Relaxed structures: R-3m Ge4As2Te7(0001) on I41/amd TbVO4(100)

6 cells of Ge4As2Te7(0001) on 2 of TbVO4(100), with [10-10] along [010]; the film is strained by +1.3% and −0.7% in the plane and −0.1% along its normal. The learned potential PET-MAD placed the film on the substrate, for up to three pairs of terminations. DFT then relaxed up to 6 Å on each side of the interface, with the rest of the substrate held and the rest of the film rigid, and the same atoms of each slab alone.

The interface (12 As, 24 Ge, 96 O, 24 Tb, 42 Te and 24 V atoms), relaxed in r2SCAN+rVV10:
222
Lattice="0 7.1275 0 -12.5857 0 0 0 0 57.6" pbc="T T F"
O -6.7 0 7.152
O -0.407 0 7.152
O -7.455 3.56 7.152
O -1.162 3.56 7.152
O -9 1.299 8.285
O -2.707 1.299 8.285
O -11.447 2.259 8.284
O -5.154 2.259 8.284
V -6.297 3.562 8.337
V -0.004 3.562 8.337
O -11.448 4.865 8.279
O -5.155 4.865 8.279
O -8.997 5.822 8.283
O -2.704 5.822 8.283
V -7.857 7.125 8.339
V -1.564 7.125 8.339
Tb -9.395 3.56 8.474
Tb -3.102 3.56 8.474
Tb -11.053 7.125 8.473
Tb -4.76 7.125 8.473
O -7.361 3.563 9.713
O -1.068 3.563 9.713
O -6.793 7.122 9.715
O -0.5 7.122 9.715
O -9.905 3.564 10.646
O -3.613 3.564 10.646
O -10.543 7.124 10.647
O -4.25 7.124 10.647
Tb -7.855 3.563 11.935
Tb -1.562 3.563 11.935
Tb -6.301 7.127 11.937
Tb -0.008 7.127 11.937
V -9.437 0 11.956
V -3.144 0 11.956
O -8.35 1.311 11.961
O -2.057 1.311 11.961
O -12.098 2.252 11.962
O -5.805 2.252 11.962
V -11.012 3.563 11.955
V -4.72 3.563 11.955
O -12.102 4.873 11.963
O -5.809 4.873 11.963
O -8.35 5.816 11.966
O -2.057 5.816 11.966
O -10.533 0 13.258
O -4.24 0 13.258
O -9.919 3.564 13.258
O -3.626 3.564 13.258
O -6.773 0 14.193
O -0.48 0 14.193
O -7.386 3.564 14.193
O -1.093 3.564 14.193
Tb -11.012 0 15.507
V -7.866 0 15.507
Tb -4.72 0 15.507
V -1.573 0 15.507
O -8.959 1.314 15.507
O -2.667 1.314 15.507
O -11.492 2.249 15.507
O -5.199 2.249 15.507
Tb -9.439 3.564 15.507
V -6.293 3.564 15.507
Tb -3.146 3.564 15.507
V 0 3.564 15.507
O -11.492 4.878 15.507
O -5.199 4.878 15.507
O -8.959 5.813 15.507
O -2.667 5.813 15.507
O -6.773 0 16.822
O -0.48 0 16.822
O -7.386 3.564 16.822
O -1.093 3.564 16.822
O -10.533 0 17.757
O -4.24 0 17.757
O -9.919 3.564 17.757
O -3.626 3.564 17.757
V -9.439 0 19.071
Tb -6.293 0 19.071
V -3.146 0 19.071
Tb 0 0 19.071
O -8.346 1.314 19.071
O -2.053 1.314 19.071
O -12.106 2.249 19.071
O -5.813 2.249 19.071
V -11.012 3.564 19.071
Tb -7.866 3.564 19.071
V -4.72 3.564 19.071
Tb -1.573 3.564 19.071
O -12.106 4.878 19.071
O -5.813 4.878 19.071
O -8.346 5.813 19.071
O -2.053 5.813 19.071
O -10.533 0 20.386
O -4.24 0 20.386
O -9.919 3.564 20.386
O -3.626 3.564 20.386
O -6.773 0 21.321
O -0.48 0 21.321
O -7.386 3.564 21.321
O -1.093 3.564 21.321
O -8.95 1.306 22.626
O -2.657 1.309 22.628
O -11.501 2.248 22.62
O -5.209 2.252 22.625
Tb -9.444 3.559 22.645
V -6.297 3.563 22.632
Tb -3.154 3.562 22.639
V -0.002 3.559 22.628
O -11.499 4.869 22.629
O -5.21 4.874 22.624
O -8.95 5.813 22.623
O -2.657 5.815 22.623
Tb -11.005 7.123 22.644
V -7.862 7.124 22.63
Tb -4.712 7.127 22.642
V -1.569 7.125 22.632
O -7.392 3.563 23.949
O -1.101 3.553 23.94
O -6.765 7.122 23.945
O -0.472 7.121 23.947
O -9.923 3.525 24.875
O -3.633 3.581 24.864
O -10.522 7.109 24.873
O -4.233 7.125 24.87
Tb -6.27 0.003 26.148
Tb -1.593 3.561 26.137
V -3.158 0.003 26.222
O -5.826 2.255 26.235
V -11.001 3.534 26.224
Tb -7.883 3.537 26.165
V -4.705 3.57 26.219
O -12.133 4.843 26.245
Tb -12.567 7.096 26.162
V -9.45 7.1 26.226
O -8.317 1.282 26.282
O -2.019 1.301 26.273
O -12.138 2.233 26.294
O -5.844 4.869 26.298
O -8.314 5.799 26.278
O -2.036 5.814 26.262
O -4.286 0.032 27.447
O -3.57 3.573 27.437
O -10.58 7.077 27.446
O -9.877 3.535 27.452
Te -7.108 1.923 29.718
Te -0.797 5.498 29.721
Te -11.356 1.812 29.893
Te -2.884 1.756 29.878
Te -5.061 5.338 29.886
Te -9.173 5.362 29.883
As -5.131 2.908 31.264
As -11.412 6.468 31.276
As -3.051 6.467 31.348
As -9.346 2.915 31.358
As -0.934 2.746 31.464
As -7.234 6.328 31.476
Te -9.192 0.583 33.245
Te -4.978 0.568 33.238
Te -0.812 0.57 33.202
Te -11.275 4.142 33.223
Te -7.105 4.137 33.2
Te -2.904 4.139 33.262
Ge -11.381 1.653 34.915
Ge -7.186 1.653 34.915
Ge -2.99 1.653 34.915
Ge -9.283 5.216 34.915
Ge -5.088 5.216 34.915
Ge -0.893 5.216 34.915
Te -9.211 2.936 36.706
Te -5.016 2.936 36.706
Te -0.821 2.936 36.706
Te -11.309 6.5 36.706
Te -7.114 6.5 36.706
Te -2.918 6.5 36.706
Ge -9.28 0.474 38.42
Ge -5.085 0.474 38.42
Ge -0.89 0.474 38.42
Ge -11.377 4.038 38.42
Ge -7.182 4.038 38.42
Ge -2.987 4.038 38.42
Te -11.298 1.754 40.177
Te -7.103 1.754 40.177
Te -2.908 1.754 40.177
Te -9.201 5.318 40.177
Te -5.005 5.318 40.177
Te -0.81 5.318 40.177
Ge -9.28 2.859 41.946
Ge -5.085 2.859 41.946
Ge -0.89 2.859 41.946
Ge -11.378 6.423 41.946
Ge -7.183 6.423 41.946
Ge -2.988 6.423 41.946
Te -9.202 0.558 43.651
Te -5.007 0.558 43.651
Te -0.812 0.558 43.651
Te -11.3 4.122 43.651
Te -7.105 4.122 43.651
Te -2.909 4.122 43.651
Ge -11.382 1.669 45.456
Ge -7.187 1.669 45.456
Ge -2.991 1.669 45.456
Ge -9.284 5.233 45.456
Ge -5.089 5.233 45.456
Ge -0.894 5.233 45.456
Te -9.198 2.91 47.11
Te -5.003 2.91 47.11
Te -0.808 2.91 47.11
Te -11.296 6.473 47.11
Te -7.1 6.473 47.11
Te -2.905 6.473 47.11
As -9.33 0.441 48.958
As -5.135 0.441 48.958
As -0.94 0.441 48.958
As -11.428 4.005 48.958
As -7.233 4.005 48.958
As -3.038 4.005 48.958
Te -11.304 1.698 50.489
Te -7.109 1.698 50.489
Te -2.913 1.698 50.489
Te -9.206 5.261 50.489
Te -5.011 5.261 50.489
Te -0.816 5.261 50.489

The strained slab of R-3m Ge4As2Te7(0001) alone (12 As, 24 Ge and 42 Te atoms), relaxed in r2SCAN+rVV10:
78
Lattice="0 7.1275 0 -12.5857 0 0 0 0 34.56" pbc="T T F"
Te -11.299 1.789 6.96
Te -7.103 1.789 6.958
Te -2.908 1.789 6.959
Te -9.2 5.353 6.962
Te -5.005 5.353 6.961
Te -0.81 5.353 6.959
As -9.313 2.845 8.475
As -5.119 2.845 8.475
As -0.923 2.846 8.475
As -11.411 6.409 8.476
As -7.215 6.41 8.476
As -3.02 6.41 8.475
Te -9.195 0.559 10.326
Te -4.999 0.559 10.326
Te -0.804 0.56 10.325
Te -11.292 4.123 10.325
Te -7.097 4.123 10.325
Te -2.902 4.123 10.326
Ge -11.382 1.635 12.01
Ge -7.186 1.635 12.01
Ge -2.991 1.635 12.01
Ge -9.284 5.199 12.01
Ge -5.089 5.199 12.01
Ge -0.893 5.199 12.01
Te -9.212 2.918 13.8
Te -5.017 2.918 13.8
Te -0.822 2.918 13.8
Te -11.31 6.482 13.8
Te -7.114 6.482 13.8
Te -2.919 6.482 13.8
Ge -9.281 0.457 15.515
Ge -5.085 0.457 15.515
Ge -0.89 0.457 15.515
Ge -11.378 4.02 15.515
Ge -7.183 4.02 15.515
Ge -2.988 4.02 15.515
Te -11.299 1.736 17.271
Te -7.104 1.736 17.271
Te -2.908 1.736 17.271
Te -9.201 5.3 17.271
Te -5.006 5.3 17.271
Te -0.811 5.3 17.271
Ge -9.281 2.841 19.04
Ge -5.086 2.841 19.04
Ge -0.891 2.841 19.04
Ge -11.379 6.405 19.04
Ge -7.184 6.405 19.04
Ge -2.988 6.405 19.04
Te -9.203 0.54 20.745
Te -5.008 0.54 20.745
Te -0.812 0.54 20.745
Te -11.3 4.104 20.745
Te -7.105 4.104 20.745
Te -2.91 4.104 20.745
Ge -11.383 1.651 22.55
Ge -7.187 1.651 22.55
Ge -2.992 1.651 22.55
Ge -9.285 5.215 22.55
Ge -5.09 5.215 22.55
Ge -0.894 5.215 22.55
Te -9.199 2.892 24.204
Te -5.004 2.892 24.204
Te -0.808 2.892 24.204
Te -11.296 6.456 24.204
Te -7.101 6.456 24.204
Te -2.906 6.456 24.204
As -9.331 0.423 26.052
As -5.136 0.423 26.052
As -0.941 0.423 26.052
As -11.429 3.987 26.052
As -7.234 3.987 26.052
As -3.038 3.987 26.052
Te -11.304 1.68 27.584
Te -7.109 1.68 27.584
Te -2.914 1.68 27.584
Te -9.207 5.244 27.584
Te -5.012 5.244 27.584
Te -0.816 5.244 27.584
